Relaxed structures: amorphous As27Ge18Sb10S36.5Se8.6

A learned potential made each cell by melting and quenching, and set its density. DFT then relaxed only the atoms.

A cell of the glass (As22Ge15S30Sb8Se7), relaxed in r2SCAN-D3:
82
Lattice="13.1409 0 0 0 13.1409 0 0 0 13.1409" pbc="T T T"
As 9.352 6.525 0.075
S 9.012 3.057 0.247
Se 1.748 4.833 0.186
As 5.58 8.007 0.225
Ge 3.553 11.144 0.315
As 11.623 5.667 0.648
Ge 11.277 3.218 0.905
As 2.224 7.088 0.971
As 5.431 10.114 1.493
Se 7.371 0.046 1.708
S 3.447 1.132 1.698
S 12.103 9.117 1.755
As 1.63 11.875 1.789
As 4.438 6.782 2.11
Sb 10.858 11.234 2.191
Sb 4.03 3.204 2.796
S 11.398 2.246 2.908
Ge 0.523 10.032 3.077
Se 8.69 4.757 3.199
As 4.069 9.009 3.246
S 8.893 10.389 3.336
As 3.14 12.882 3.459
Ge 7.611 1.483 3.803
Ge 10.724 3.995 4.105
S 12.295 5.582 4.14
S 12.315 11.558 4.14
S 2.173 3.294 4.335
S 5.526 2.186 4.433
S 5.855 9.07 4.616
Ge 1.402 1.156 4.817
As 8.386 6.419 4.949
Ge 1.084 8.829 5.246
Sb 5.92 5.42 5.378
S 2.382 6.947 5.508
As 7.19 12.452 5.504
Sb 9.068 10.579 5.802
S 2.205 10.57 6.037
S 10.24 3.385 6.186
Ge 11.879 6.316 6.222
S 12.221 8.521 6.289
S 9.273 12.976 6.305
Sb 5.235 7.892 6.712
As 9.65 5.432 6.894
S 5.441 12.93 6.857
S 2.377 0.815 7.075
S 7.677 8.059 7.383
Se 6.648 4.142 7.501
Sb 0.296 1.827 7.711
Ge 2.071 6.512 7.726
Se 0.099 5.218 7.886
As 4.413 3.494 8.048
S 12.579 12.53 8.024
Ge 2.446 10.41 8.293
Ge 4.841 11.563 8.585
S 3.764 5.56 8.889
S 1.815 8.32 8.964
S 6.934 10.84 9.06
As 10.812 11.712 9.281
S 7.446 1.751 9.475
Sb 7.707 7.243 9.663
S 10.087 7.782 9.707
S 1.374 2.339 9.946
Se 10.802 2.48 9.867
Ge 0.896 11.892 9.883
Ge 5.269 2.112 10.059
As 3.881 0.045 10.252
S 12.247 10.462 10.45
As 6.739 9.509 10.877
As 8.001 0.145 10.952
As 10.484 0.405 11.047
Ge 12.795 3.111 11.096
Sb 8.5 4.668 11.479
As 13.107 5.507 11.812
As 10.407 8.325 11.843
S 2.68 9.854 11.82
As 3.456 7.763 12.068
Se 8.735 10.077 12.107
S 4.902 12.545 12.176
S 6.19 4.883 12.331
As 5.309 2.805 12.461
Ge 7.349 1.403 12.983
S 12.758 1.944 13.012

A cell of the glass (As22Ge14S29Sb8Se7), relaxed in r2SCAN-D3:
80
Lattice="13.0364 0 0 0 13.0364 0 0 0 13.0364" pbc="T T T"
S 7.191 1.747 0.119
Ge 1.499 4.837 0.18
As 6.292 3.828 0.279
Sb 4.982 7.089 0.398
Ge 6.273 10.546 0.351
S 10.759 7.272 0.54
Se 0.153 12.946 0.759
S 2.586 2.957 0.989
Ge 11.734 1.644 1.368
Sb 12.985 7.988 1.38
As 5.071 12.374 1.572
S 9.979 0.345 1.878
S 7.24 9.296 1.941
Ge 8.281 1.763 2.079
S 0.743 5.757 2.059
S 3.953 7.652 2.544
As 8.774 3.978 2.979
Sb 10.89 10.317 3.132
S 12.635 2.574 3.179
Ge 5.424 9.183 3.251
S 4.284 11.123 3.28
S 6.947 1.077 3.717
As 11.389 7.815 3.875
As 11.037 3.834 4.117
As 0.121 11.051 4.422
Se 9.006 11.239 4.712
Sb 8.345 7.563 4.947
As 0.486 8.594 4.85
As 7.67 2.848 4.98
S 6.178 8.864 5.325
Se 2.42 6.017 5.483
As 10.024 2.121 5.612
Ge 0.544 0.99 6.136
S 7.7 5.5 6.194
Ge 10.199 12.633 6.159
As 12.436 11.832 6.598
As 3.442 10.007 6.848
Se 2.799 0.384 6.865
S 9.412 8.495 6.923
S 0.03 8.42 7.031
Sb 2.389 3.92 7.068
S 11.357 5.246 7.068
Sb 5.436 6.09 7.112
S 4.815 3.739 7.533
Ge 1.764 7.106 7.498
Ge 10.805 3.193 7.717
As 6.808 12.57 7.756
S 12.709 2.015 8.255
As 2.497 11.554 8.341
As 9.175 0.075 8.354
S 3.375 8.354 8.401
Sb 9.689 6.588 8.469
As 6.357 10.266 8.551
S 1.532 5.371 8.868
As 9.899 10.855 8.861
S 7.708 3.152 9.048
S 6.121 6.549 9.465
As 5.625 0.513 9.611
Se 11.768 7.52 9.798
As 9.754 3.63 9.87
Sb 12.328 11.106 9.934
As 4.63 11.455 9.884
Ge 12.456 0.841 10.283
Ge 6.616 4.613 10.363
Ge 8.062 10.329 10.386
S 1.586 1.436 10.722
S 8.483 8.265 11.159
As 10.341 1.718 11.318
S 4.932 3.676 11.506
Ge 10.669 8.413 11.689
S 12.846 4.255 11.835
As 2.858 6.361 11.819
Se 1.322 8.116 11.993
S 7.884 5.009 12.165
S 4.886 9.245 12.222
S 11.517 10.42 12.214
S 7.851 11.604 12.225
Se 3.475 12.346 12.778
Ge 1.966 1.141 12.893
As 11.045 3.472 12.941

A cell of the glass (As22Ge15S30Sb8Se7), relaxed in r2SCAN-D3:
82
Lattice="13.1409 0 0 0 13.1409 0 0 0 13.1409" pbc="T T T"
Se 4.681 7.397 0.196
S 0.106 12.536 0.318
As 6.028 9.636 0.469
Ge 2.215 0.168 0.782
S 10.708 10.681 0.934
As 7.411 2.749 0.977
S 0.786 8.828 0.957
S 3.536 11.59 1.301
Se 6.059 0.792 1.528
Ge 0.552 2.998 1.501
As 11.228 2.646 1.736
Ge 0.569 5.544 1.706
Se 11.399 6.059 1.955
Ge 11.926 12.065 2.215
S 1.888 1.502 2.563
As 10.463 0.718 3.023
As 6.335 9.461 2.962
S 5.139 5.556 3.107
Sb 11.942 8.749 3.241
As 3.934 8.975 3.418
Sb 7.153 6.914 3.46
Ge 10.91 4.318 3.666
S 13.001 11.006 3.785
S 7.807 2.864 4.014
As 1.447 5.967 4.004
S 3.37 10.997 4.264
Sb 6.661 0.793 4.632
S 0.662 7.907 4.717
S 0.023 4.317 4.782
Ge 4.117 5.264 5.139
Se 11.362 1.224 5.215
Se 10.072 8.112 5.183
S 4.542 1.83 5.275
S 9.057 11.525 5.473
As 4.16 7.857 5.621
As 6.581 8.143 5.779
Ge 8.347 3.605 6.147
Ge 9.657 0.221 6.56
Ge 10.204 9.949 6.615
Sb 3.009 10.655 6.649
S 6.202 4.545 6.694
S 1.864 12.939 6.699
S 12.303 10.616 6.95
Ge 3.901 0.57 7.017
S 7.719 1.32 6.966
Ge 12.193 5.035 6.956
S 5.099 11.861 7.333
As 6.975 6.469 7.585
S 12.522 2.727 7.862
S 1.067 5.791 7.963
As 4.614 6.846 8.316
S 8.896 9.842 8.434
S 10.3 0.002 8.685
S 3.946 1.974 8.761
S 11.136 7.256 8.811
Ge 10.817 2.138 9.245
Sb 12.644 10.922 9.358
Ge 0.094 7.075 9.5
S 4.941 8.703 9.587
As 9.082 3.862 9.732
Se 1.319 9.071 9.713
As 2.321 0.931 9.972
Sb 0.796 3.145 10.106
S 4.557 5.389 10.105
Sb 10.455 9.182 10.168
As 7.454 2.23 10.631
As 7.825 7.116 11.144
Se 12.091 1.675 11.182
Ge 5.395 7.15 11.164
S 5.283 12.213 11.401
S 12.807 6.282 11.603
As 9.999 4.132 12.057
As 3.294 1.601 12.202
As 6.261 3.804 12.161
S 7.818 9.096 12.291
As 3.992 10.673 12.41
As 9.065 1.817 12.534
S 1.821 3.317 12.706
Ge 12.58 10.18 12.7
As 8.042 5.392 12.888
As 1.422 6.969 12.903
Sb 7.155 12.257 13.016

A cell of the glass (As22Ge14S29Sb8Se7), relaxed in r2SCAN-D3:
80
Lattice="13.0364 0 0 0 13.0364 0 0 0 13.0364" pbc="T T T"
S 4.922 1.177 0.113
Se 2.487 7.295 0.365
As 9.325 10.131 0.517
As 5.926 8.281 0.738
S 5.66 10.496 0.84
S 6.652 4.385 1.039
S 1.775 0.13 1.055
S 10.073 3.1 1.194
As 8.359 7.972 1.169
Sb 4.554 3.192 1.548
Ge 11.39 4.906 1.489
As 12.141 8.137 1.736
S 0.308 3.892 1.828
Ge 8.173 3.367 2.308
As 1.397 7.628 2.458
S 7.678 1.287 2.889
As 10.808 6.583 3.209
As 10.636 12.6 3.358
S 4.412 12.917 3.36
Ge 5.544 1.768 3.587
Se 12.595 11.282 3.622
Sb 1.261 5.19 3.658
As 6.673 6.14 3.816
S 4.741 4.995 4.135
S 8.266 4.534 4.238
Sb 11.269 1.909 4.645
S 6.294 10.064 4.625
S 12.244 5.88 4.76
S 9.554 9.273 4.788
As 2.639 10.269 4.856
S 3.344 8.172 5.244
S 0.419 1.203 5.406
Sb 9.17 11.625 5.433
Sb 4.773 11.792 5.496
Ge 12.937 12.086 5.844
Sb 5.505 3.339 5.851
Ge 5.404 8.604 6.037
Se 6.837 6.743 6.14
S 3.122 3.015 6.372
As 9.876 7.891 6.535
Se 1.709 10.996 6.947
Ge 10.502 1.17 7.128
Se 12.09 8.698 7.068
As 11.015 11.826 7.333
S 0.947 5.39 7.497
S 8.388 1.607 7.752
S 5.148 9.495 8.034
Ge 7.333 10.505 8.152
S 8.661 8.569 8.306
S 11.921 2.318 8.487
Ge 9.452 4.297 8.464
As 2.715 6.447 8.47
Ge 12.59 6.887 8.497
Ge 3.165 2.528 8.563
S 1.785 0.856 8.929
S 5.202 1.836 9.074
Se 7.171 5.234 9.069
S 10.887 6.105 9.587
Ge 7.804 0.294 9.668
As 1.335 7.948 9.871
Ge 2.903 4.536 9.993
Ge 6.212 3.506 10.284
Ge 11.085 1.667 10.441
Sb 2.953 12.426 10.549
Se 10.048 12.616 10.52
As 7.358 9.979 10.749
S 9.574 3.372 10.8
S 0.846 11.334 11.098
As 9.661 9.162 11.2
S 1.054 4.403 11.275
As 6.193 7.888 11.333
As 7.794 2.123 11.505
S 4.582 4.546 11.462
As 0.838 6.516 11.832
As 8.526 7.016 11.873
S 12.59 1.795 12.058
As 2.789 1.326 12.437
As 11.571 6.718 12.802
As 7.348 11.427 12.774
Sb 12.771 12.53 12.949

A cell of the glass (As22Ge15S30Sb8Se7), relaxed in r2SCAN-D3:
82
Lattice="13.1409 0 0 0 13.1409 0 0 0 13.1409" pbc="T T T"
As 7.189 7.379 0.144
S 11.074 7.247 0.369
Ge 6.935 4.992 0.56
S 4.672 1.45 0.702
As 10.772 1.076 0.901
S 12.703 4.383 1.15
S 3.35 11.079 1.207
S 1.535 7.656 1.311
As 8.405 0.474 1.522
S 1.14 1.387 1.485
Ge 8.195 9.251 1.483
Ge 12.782 6.554 1.628
Ge 4.662 9.396 1.727
Se 11.623 12.169 1.858
S 3.045 4.537 1.961
Ge 4.589 2.994 2.378
Ge 1.152 3.408 2.352
S 6.573 10.405 2.413
Se 6.553 4.298 2.749
S 9.352 8.02 2.907
As 9.494 11.949 2.99
Sb 2.492 12.107 3.333
S 4.175 7.951 3.402
Ge 11.297 1.931 3.451
S 12.679 6.881 3.838
S 1.083 10.171 3.858
S 10.298 3.961 4.102
S 4.18 1.807 4.222
S 0.785 3.459 4.574
As 7.522 1.235 4.685
Ge 2.942 9.302 4.691
As 9.803 0.415 4.82
Ge 12.175 4.895 4.781
Ge 9.185 8.874 4.962
Se 4.216 11.246 5.087
S 11.146 9.859 5.208
As 7.502 3.506 5.673
S 7.658 10.373 5.66
Sb 2.836 5.907 6.04
Se 8.865 6.896 6.205
Sb 5.031 2.616 6.491
S 2.197 8.23 6.493
As 6.501 0.329 6.802
As 12.009 5.547 7.162
Ge 5.786 8.269 7.157
S 11.913 12.557 7.239
Ge 10.857 10.615 7.3
Ge 8.614 3.037 7.815
S 4.679 5.972 7.803
As 8.39 10.418 7.801
As 1.189 4.821 7.893
Se 2.164 0.094 7.968
As 11.117 3.405 8.183
As 8.093 7.977 8.235
S 8.081 0.882 8.319
S 11.933 9.143 8.596
As 1.369 6.961 9.116
Sb 4.257 9.445 9.217
Se 7.357 4.34 9.382
Sb 12.895 12.788 9.486
As 0.553 10.191 9.58
As 3.778 6.867 9.708
Sb 3.685 13.017 9.931
S 4.2 2.353 10.02
Se 11.107 4.333 10.4
S 10.658 11.737 10.561
Ge 8.904 5.06 11.014
S 8.193 7.234 11.295
As 0.745 6.286 11.389
As 11.809 7.72 11.401
S 5.491 9.732 11.42
Sb 9.591 0.471 11.502
Sb 5.943 2.357 11.683
S 2.075 13.001 11.823
As 13.003 9.843 11.965
S 5.296 4.64 12.255
As 1.805 8.335 12.323
Ge 2.351 2.011 12.676
As 4.827 8.064 12.73
As 7.77 12.103 12.779
S 8.816 4.026 13.007
S 9.221 10.343 13.006

A cell of the glass (As22Ge15S30Sb8Se7), relaxed in r2SCAN-D3:
82
Lattice="13.1409 0 0 0 13.1409 0 0 0 13.1409" pbc="T T T"
As 11.697 7.054 0.032
As 5.093 9.983 0.245
S 11.598 10.685 0.439
As 12.486 3.893 0.565
S 4.743 1.434 0.823
S 8.475 9.192 0.794
As 2.679 10.503 0.85
S 8.055 1.392 1.187
Ge 10.637 8.869 1.217
S 1.194 0.428 1.297
As 9.817 13.114 1.371
Se 2.487 8.162 1.493
S 2.934 4.543 1.811
Ge 12.549 1.716 2.016
As 12.294 5.861 2.074
Ge 4.431 2.971 2.375
S 6.429 3.771 2.931
Se 10.152 5.175 3.06
As 3.79 11.001 3.06
Ge 7.424 1.756 3.283
As 0.343 10.8 3.345
S 10.966 8.754 3.494
S 7.392 7.785 3.632
S 13.083 3.207 3.719
As 9.342 12.228 3.692
S 5.958 0.107 3.8
Ge 2.017 3.906 3.767
As 3.22 8.642 3.757
Ge 9.479 7.196 4.066
S 3.456 2.286 4.254
As 2.054 12.33 4.263
As 9.455 1.433 4.599
Ge 11.587 11.723 4.642
As 1.107 9.102 4.982
Se 2.031 5.78 5.226
S 8.13 4.343 5.497
Se 12.391 0.493 5.921
Sb 6.727 7.009 5.879
As 2.596 10.753 6.137
Sb 5.951 12.831 6.21
S 9.28 7.313 6.44
As 7.613 10.646 6.412
S 11.777 4.897 6.453
S 11.171 10.455 6.497
S 1.591 2.43 6.779
S 5.942 9.19 6.762
Sb 8.105 1.481 6.919
Ge 9.599 4.982 6.948
Se 4.837 4.28 7.141
Ge 2.496 4.434 7.108
Ge 12.357 11.987 7.625
Sb 12.805 3.303 8.072
As 1.489 11.322 8.263
S 3.119 7.86 8.385
Sb 0.82 8.727 8.66
S 7.961 10.869 8.674
Ge 8.973 12.889 8.791
S 1.313 4.965 8.932
As 9.42 3.947 9.189
S 4.66 1.466 9.276
As 4.802 3.719 9.454
Se 11.228 12.707 9.606
S 6.859 6.642 9.763
Ge 7.123 4.409 9.933
Ge 2.282 1.106 9.96
As 10.645 5.793 10.367
Sb 5.802 12.525 10.544
S 7.96 0.706 10.61
Ge 3.242 7.91 10.623
Se 5.108 9.35 11.02
S 1.246 8.707 11.115
As 11.993 3.858 11.269
S 3.069 12.635 11.582
S 2.168 2.774 11.66
S 3.709 6.041 11.677
S 6.874 4.154 12.146
Sb 6.127 6.58 12.114
As 9.563 5.907 12.627
Sb 9.209 11.215 12.721
As 10.182 3.498 12.943
S 6.303 11.87 12.94
Ge 2.732 1.187 13.038
